Relaxed crystal structures

LiMnN (R-3m), relaxed in r2SCAN:
{"group": "R-3m", "cell": {"a": 3.555, "c": 16.735}, "sites": [["Mn", "6c", 0, 0, 0.1235], ["N", "6c", 0, 0, 0.2455], ["Li", "6c", 0, 0, 0.3669]]}

MnWN2 (R3m), relaxed in r2SCAN:
{"group": "R3m", "cell": {"a": 2.916, "c": 16.49}, "sites": [["W", "3a", 0, 0, 0], ["Mn", "3a", 0, 0, 0.1692], ["N", "3a", 0, 0, 0.745], ["N", "3a", 0, 0, 0.5881]]}

Mg2MnSbN (P4/mmm), relaxed in r2SCAN:
{"group": "P4/mmm", "cell": {"a": 4.369, "c": 4.211}, "sites": [["Sb", "1a", 0, 0, 0], ["N", "1d", 0.5, 0.5, 0.5], ["Mn", "1c", 0.5, 0.5, 0], ["Mg", "2e", 0, 0.5, 0.5]]}

Mg2MnAsN (P4/mmm), relaxed in r2SCAN:
{"group": "P4/mmm", "cell": {"a": 4.251, "c": 4.063}, "sites": [["As", "1a", 0, 0, 0], ["N", "1d", 0.5, 0.5, 0.5], ["Mn", "1c", 0.5, 0.5, 0], ["Mg", "2e", 0, 0.5, 0.5]]}
